Relaxed structures from a DFT study of the aqueous oxidation of the Si-Ge bond of Si(OSiH3)3-GeH3 (a cluster model of SiGe under its native oxide) by HO2⁻; 3 further explicit waters, multistep oxidation

They can include metastable forms and fragments. Learned potentials proposed many of the starting structures.

The reactants' complex (1 Ge, 19 H, 8 O and 4 Si atoms, charge -1, singlet), relaxed in B3LYP-D4 in a continuum of water:
32
pbc="F F F"
Si -2.288 1.605 0.454
O -1.262 0.296 0.384
Si -0.076 -0.345 1.327
O -0.152 0.447 2.751
Si 0.508 0.84 4.21
O 1.375 -0.034 0.631
Si 2.488 1.18 0.443
Ge -0.374 -2.684 1.57
O -0.285 -0.618 -2.759
O -1.504 -1.115 -2.119
O 1.701 -1.953 -1.682
O -0.579 -1.314 -5.271
O -0.403 2.002 -2.648
H -1.503 2.861 0.455
H -3.101 1.525 1.69
H -3.161 1.535 -0.736
H -0.354 0.296 5.285
H 1.87 0.264 4.316
H 0.575 2.315 4.314
H 2.7 1.858 1.744
H 3.746 0.562 -0.028
H 1.992 2.159 -0.553
H -1.553 -2.947 2.527
H -0.673 -3.351 0.218
H 0.898 -3.311 2.172
H -1.478 -0.673 -1.247
H 0.933 -1.448 -2.101
H 1.798 -1.535 -0.812
H -0.483 -1.033 -4.304
H -1.162 -0.648 -5.664
H -0.35 0.994 -2.665
H 0.156 2.269 -1.904

The products' complex (1 Ge, 19 H, 8 O and 4 Si atoms, charge -1, singlet), relaxed in B3LYP-D4 in a continuum of water:
32
pbc="F F F"
Si -2.153 -1.856 0.033
O -0.55 -1.693 0.341
Si 0.768 -0.712 0.277
O 1.178 -0.387 1.833
Si 1.058 -0.951 3.371
O 1.989 -1.633 -0.328
Si 2.611 -2.204 -1.738
Ge -1.593 2.051 2.122
O 0.519 0.608 -0.561
O -0.964 2.516 0.485
O 2.55 1.923 -1.683
O -0.835 0.442 -2.835
O -2.61 2.362 -1.75
H -2.724 -0.597 -0.501
H -2.347 -2.941 -0.96
H -2.852 -2.219 1.289
H 1.685 0.042 4.274
H 1.765 -2.25 3.5
H -0.364 -1.135 3.748
H 3.039 -1.08 -2.608
H 1.598 -3.014 -2.46
H 3.782 -3.051 -1.413
H -2.112 0.604 2.058
H -2.719 3.055 2.402
H -0.449 2.174 3.146
H -0.366 1.801 0.106
H 1.805 1.415 -1.255
H 3.01 1.266 -2.226
H -0.29 0.483 -1.995
H -0.257 0.798 -3.526
H -2.109 2.481 -0.91
H -2.066 1.704 -2.235

An intermediate (1 Ge, 19 H, 8 O and 4 Si atoms, charge -1, singlet), relaxed in B3LYP-D4 in a continuum of water:
32
pbc="F F F"
Si -0.88 1.938 -2.197
O -0.605 0.608 -1.275
Si 0.111 0.465 0.339
O 0.677 2.033 0.336
Si 1.535 3.114 1.215
O 1.285 -0.615 -0.209
Si 1.956 -0.906 -1.682
Ge -2.11 0.095 1.228
O 0.615 0.08 2.038
O 2.069 0.095 2.253
O -0.498 -3.612 -0.223
O -1.754 -1.784 -2.001
O 0.057 -2.594 2.356
H -1.66 2.969 -1.467
H -1.671 1.5 -3.376
H 0.378 2.557 -2.687
H 1.195 3.056 2.658
H 2.993 2.9 1.045
H 1.195 4.467 0.706
H 2.352 0.358 -2.353
H 1.049 -1.661 -2.576
H 3.174 -1.719 -1.444
H -3.018 1.269 0.773
H -2.784 -1.182 0.673
H -2.263 0.015 2.768
H 2.371 -0.41 1.469
H -0.921 -2.928 -0.786
H -0.341 -3.187 0.648
H -1.363 -0.905 -1.783
H -2.661 -1.731 -1.665
H -0.731 -2.66 2.916
H 0.246 -1.625 2.304
